Relaxed surfaces of Mg2OSe (Pmmn)

Miller indices refer to the conventional cell with roughly a = 3.7 Å, b = 4.1 Å, c = 8.2 Å. A slab's termination, or an adsorbate's site, needn't be the most stable one. Unless it was free, the lattice is the bulk crystal's, which may come from another functional.

A (001) slab (8 Mg, 4 O and 4 Se atoms), relaxed in r2SCAN:
16
Lattice="3.6829 0 0 0 4.047 0 0 0 27.8141" pbc="T T F"
Se 0.921 1.012 7.023
Mg 2.762 3.035 7.241
O 2.762 3.035 9.253
Mg 2.762 1.012 9.468
Mg 0.921 3.035 10.25
O 0.921 1.012 10.477
Mg 0.921 1.012 12.533
Se 2.762 3.035 12.565
Se 0.921 1.012 15.249
Mg 2.762 3.035 15.281
O 2.762 3.035 17.337
Mg 2.762 1.012 17.565
Mg 0.921 3.035 18.346
O 0.921 1.012 18.561
Mg 0.921 1.012 20.573
Se 2.762 3.035 20.792
